Relaxed structures from a DFT study of N on O's site in a stack of orthorhombic Hf0.5Zr0.5O2 between TiN(111) electrodes

They can include metastable forms and reference structures, such as a clean host or a free molecule. Learned potentials proposed many of the starting structures, and made any amorphous part.

A periodic cell (Hf36N61O143Ti80Zr36, net moment 0.3 μB), relaxed in r2SCAN:
356
Lattice="15.1531 0 0 0 10.5307 0 -2.4378 1.1262 24.9902" pbc="T T T"
Ti 8.767 0.147 0.001
Ti 11.804 0.083 0.006
Ti 1.113 2.748 0.049
Ti 4.091 2.846 0.032
Ti 10.159 2.761 0.025
Ti 4.108 8.111 0.021
Ti 10.254 8.085 0.005
Ti 2.681 0.173 0.084
Ti 2.667 5.438 0.08
Ti 1.112 8.028 0.053
N 10.238 6.294 0.997
N 1.127 1.025 1.147
N 10.27 1.02 1.088
N 13.269 1.05 1.101
N 4.164 1.08 1.13
N 7.194 1.085 1.052
N 2.609 3.677 1.145
N 5.657 3.721 1.079
N 8.703 3.7 1.064
N 11.738 3.658 1.068
N 14.755 3.668 1.115
N 1.126 6.291 1.141
N 4.155 6.343 1.129
N 7.189 6.343 1.064
N 13.258 6.304 1.086
N 8.708 8.939 1.071
N 11.755 8.917 1.102
N 14.766 8.945 1.131
N 5.666 8.981 1.098
N 2.619 8.943 1.153
Ti 10.226 4.585 2.246
Ti 8.702 7.19 2.233
Ti 2.63 1.947 2.346
Ti 8.697 1.932 2.271
Ti 11.757 1.935 2.272
Ti 14.754 1.904 2.328
Ti 5.666 1.954 2.274
Ti 13.254 4.538 2.293
Ti 1.131 4.562 2.33
Ti 4.152 4.575 2.327
Ti 7.197 4.554 2.256
Ti 2.636 7.209 2.349
Ti 5.671 7.223 2.265
Ti 11.747 7.193 2.263
Ti 14.762 7.174 2.332
Ti 1.114 9.831 2.331
Ti 4.168 9.84 2.327
Ti 7.197 9.827 2.265
Ti 10.23 9.836 2.304
Ti 13.257 9.786 2.311
N 5.676 0.198 3.518
N 8.718 0.179 3.506
N 11.745 0.17 3.534
N 7.194 2.816 3.501
N 10.23 2.804 3.51
N 13.247 2.805 3.547
N 8.718 5.443 3.487
N 11.737 5.432 3.512
N 5.672 5.455 3.514
N 7.202 8.077 3.501
N 10.229 8.06 3.51
N 2.632 0.17 3.577
N 14.757 0.174 3.573
N 1.113 2.804 3.58
N 4.147 2.809 3.559
N 2.631 5.433 3.578
N 14.757 5.434 3.564
N 1.114 8.068 3.581
N 4.153 8.071 3.557
N 13.241 8.06 3.556
Ti 7.207 1.029 4.715
Ti 8.72 3.69 4.712
Ti 7.192 6.311 4.705
Ti 10.222 6.331 4.747
Ti 8.713 8.951 4.722
Ti 1.13 1.043 4.848
Ti 4.147 1.049 4.795
Ti 13.22 1.031 4.803
Ti 10.223 1.062 4.761
Ti -0.4 3.689 4.785
Ti 2.649 3.693 4.833
Ti 5.664 3.675 4.759
Ti 11.722 3.686 4.787
Ti 1.135 6.307 4.841
Ti 4.145 6.305 4.803
Ti 13.217 6.297 4.791
Ti 11.723 8.947 4.802
Ti -0.398 8.958 4.798
Ti 2.647 8.951 4.827
Ti 5.679 8.953 4.759
N 5.715 1.943 5.94
N 8.713 1.922 5.931
N 10.22 4.537 5.937
N 7.205 4.577 5.874
N 5.687 7.205 5.935
N 8.708 7.182 5.928
N 10.208 9.81 5.941
N 7.197 9.866 5.91
N -0.42 1.924 6.008
N 2.655 1.899 6.018
N 11.732 1.952 5.971
N 4.175 4.539 5.997
N 1.119 4.566 6.009
N 13.197 4.592 6.003
N -0.423 7.19 5.997
N 2.646 7.165 6.004
N 11.725 7.214 5.972
N 1.109 9.83 6.011
N 4.178 9.813 5.964
N 13.186 9.858 6.013
Ti 7.241 2.865 7.016
Ti 5.744 5.426 7.009
Ti 8.7 5.395 7.044
Ti 7.21 8.118 6.993
Ti 5.665 10.737 7.029
Ti 1.108 2.82 7.146
Ti 10.228 2.765 7.116
Ti 13.266 2.868 7.105
Ti -0.449 5.424 7.118
Ti 11.646 5.5 7.092
Ti 10.222 8.039 7.115
Ti 1.095 8.083 7.145
Ti 4.213 8.092 7.119
Ti 13.254 8.128 7.098
Ti -0.476 10.689 7.131
Ti 8.709 10.687 7.053
Ti 11.632 10.775 7.112
Ti 4.228 2.787 7.152
Ti 2.671 5.379 7.182
Ti 2.692 10.622 7.178
O 5.834 9.012 8.139
O 5.859 3.685 8.195
O 7.179 6.355 8.16
O 1.226 1.112 8.351
O -0.541 3.53 8.44
O 8.718 3.622 8.434
O 1.168 6.401 8.367
O -0.565 8.785 8.438
O 4.251 0.932 8.491
O 9.931 1.029 8.498
O 9.97 6.273 8.467
O 8.714 8.821 8.462
Zr 2.684 2.271 9.552
Zr 10.463 4.481 9.573
Zr 0.747 4.732 9.585
Zr 2.623 7.555 9.577
Zr 10.461 9.764 9.574
Zr 0.72 9.994 9.582
Zr 8.092 1.857 9.731
Zr 13.115 1.718 9.829
Zr 4.932 4.436 9.842
Zr 13.095 7.023 9.831
Zr 8.097 7.117 9.785
Zr 4.836 9.661 9.788
O 6.662 0.599 10.616
O 6.645 3.176 10.727
O 11.734 3.194 10.701
O 6.652 5.845 10.702
O 6.612 8.443 10.708
O 11.709 8.463 10.711
O 11.707 0.562 10.825
O 11.704 5.828 10.81
O 1.782 0.73 11.009
O 1.384 3.279 10.981
O -0.812 5.56 11.035
O 1.771 5.99 11.04
O 1.319 8.561 11.025
O 9.172 0.507 11.085
O 9.2 3.131 11.12
O 9.17 5.777 11.073
O -0.811 10.809 11.076
O 4.011 2.915 11.159
O 9.17 8.383 11.182
O 3.951 8.167 11.255
O -1.112 2.805 11.435
O 13.996 8.054 11.478
O 4.383 10.704 11.599
O 4.39 5.425 11.653
Hf 7.735 9.75 11.942
Hf 5.531 1.804 12.007
Hf 10.567 1.845 12.049
Hf 12.907 4.412 12.031
Hf 7.748 4.475 11.968
Hf 5.507 7.085 12.027
Hf 10.579 7.107 12.065
Hf 12.893 9.684 12.056
Hf 0.48 1.795 12.205
Hf 2.705 4.45 12.18
Hf 0.466 7.066 12.222
Hf 2.703 9.708 12.165
O 6.888 0.669 13.244
O 11.889 0.621 13.318
O 6.456 3.302 13.262
O 11.517 3.266 13.281
O 6.891 5.934 13.273
O 11.899 5.885 13.301
O 11.507 8.533 13.294
O 6.451 8.574 13.259
O 1.427 3.169 13.476
O 1.765 5.798 13.507
O 1.423 8.434 13.496
O 1.763 11.07 13.494
O 8.851 3.992 13.742
O 9.517 1.368 13.793
O 9.52 6.626 13.794
O 8.834 9.272 13.754
O -0.616 1.282 13.915
O 4.526 1.412 13.909
O -1.259 3.974 13.858
O 3.771 3.954 13.939
O -0.615 6.544 13.931
O 4.529 6.684 13.94
O -1.265 9.245 13.879
O 3.766 9.232 13.948
Zr 7.827 2.243 14.569
Zr 12.886 2.205 14.619
Zr 10.505 4.841 14.588
Zr 5.45 4.873 14.566
Zr 7.824 7.512 14.563
Zr 12.891 7.479 14.624
Zr 5.446 10.135 14.562
Zr 10.486 10.112 14.596
Zr 2.832 2.169 14.736
Zr 2.826 7.441 14.744
Zr 0.386 4.793 14.763
Zr 0.394 10.066 14.759
O 6.475 3.493 15.848
O 6.853 0.848 15.855
O 11.867 0.854 15.897
O 11.511 3.479 15.87
O 6.859 6.113 15.865
O 11.87 6.114 15.873
O 6.466 8.755 15.853
O 11.511 8.751 15.871
O 1.755 0.863 16.017
O 1.424 3.485 16.04
O 1.756 6.129 16.028
O 1.417 8.753 16.047
O 8.866 2.822 16.341
O 8.865 8.092 16.331
O -1.233 2.808 16.398
O 4.429 5.431 16.367
O 9.487 5.431 16.364
O -1.244 8.069 16.417
O 4.428 10.702 16.363
O 9.478 10.707 16.376
O 3.816 2.813 16.463
O -0.636 5.444 16.488
O 3.814 8.082 16.467
O -0.636 10.71 16.488
Hf 5.492 1.893 17.109
Hf 10.502 1.9 17.141
Hf 7.82 4.525 17.131
Hf 5.492 7.158 17.108
Hf 10.509 7.17 17.112
Hf 7.812 9.791 17.132
Hf 2.79 4.546 17.233
Hf 12.849 4.522 17.157
Hf 2.796 9.807 17.229
Hf 12.844 9.796 17.168
Hf 0.407 1.901 17.266
Hf 0.406 7.163 17.274
O 6.484 3.232 18.407
O 11.49 3.272 18.433
O 6.811 5.871 18.435
O 11.846 5.905 18.413
O 6.479 8.497 18.428
O 11.487 8.53 18.425
O 6.811 11.141 18.445
O 1.719 5.811 18.54
O 1.731 11.086 18.525
O 11.834 11.161 18.452
O 1.42 3.188 18.598
O 1.426 8.456 18.597
O 4.423 1.344 18.794
O 4.411 6.611 18.778
O 9.455 6.634 18.832
O 9.455 1.386 18.881
O -1.281 3.988 18.899
O 3.811 3.957 18.931
O 8.819 3.989 18.916
O 3.81 9.228 18.939
O -1.278 9.258 18.908
O 8.823 9.263 18.889
O -0.642 1.353 19.004
O -0.64 6.62 19.013
Zr 7.816 2.225 19.738
Zr 12.854 2.258 19.728
Zr 5.432 4.872 19.672
Zr 10.469 4.897 19.67
Zr 7.836 7.465 19.715
Zr 12.844 7.525 19.708
Zr 5.425 10.143 19.693
Zr 10.453 10.147 19.707
Zr 2.86 2.164 19.778
Zr 0.336 4.816 19.817
Zr 2.864 7.422 19.785
Zr 0.363 10.082 19.791
O 1.673 0.962 21.047
O 6.411 3.551 21.001
O 11.83 6.183 21
O 11.378 3.551 21.064
O 4.163 5.783 21.113
O 1.665 6.22 21.068
O 6.728 6.15 21.104
O 6.397 8.791 21.074
O 11.432 8.83 21.053
O 4.163 11.037 21.14
O 6.72 11.43 21.106
O 11.88 11.452 21.082
O 1.388 3.602 21.249
O 1.374 8.859 21.24
O 9.336 5.641 21.309
O 8.895 8.21 21.332
O -1.277 2.986 21.39
O 3.849 3.089 21.432
O -1.277 8.252 21.4
O 3.833 8.337 21.437
O 9.399 10.915 21.366
O 8.821 2.927 21.479
O -0.785 5.54 21.497
O -0.726 10.796 21.489
Hf 7.873 9.801 22.123
Hf 0.247 1.961 22.167
Hf 5.316 2.001 22.223
Hf 7.855 4.614 22.164
Hf 2.827 4.738 22.233
Hf 0.229 7.188 22.191
Hf 5.32 7.236 22.219
Hf 2.8 9.969 22.216
Hf 10.465 2.008 22.255
Hf 12.682 4.691 22.328
Hf 10.457 7.216 22.253
Hf 12.791 9.902 22.261
O 12.236 3.024 23.633
O 4.625 5.686 23.612
N 11.028 5.653 23.598
O 10.986 10.954 23.624
O 6.356 3.053 23.662
O 1.643 5.745 23.683
O 12.273 8.36 23.654
O 1.645 11.024 23.672
O 4.765 11.066 23.655
O 7.792 10.997 23.775
O 0.219 3.049 23.859
O 0.226 8.33 23.859
Ti 4.746 4.018 24.918
Ti 10.821 4.011 24.881
Ti 9.379 6.476 24.919
Ti 6.221 6.582 24.923
Ti 12.32 6.58 24.937
Ti 10.866 9.221 24.944
Ti 4.702 9.285 24.918
Ti 3.229 1.3 24.986
Ti 12.335 1.32 24.968
Ti 3.237 6.594 24.969
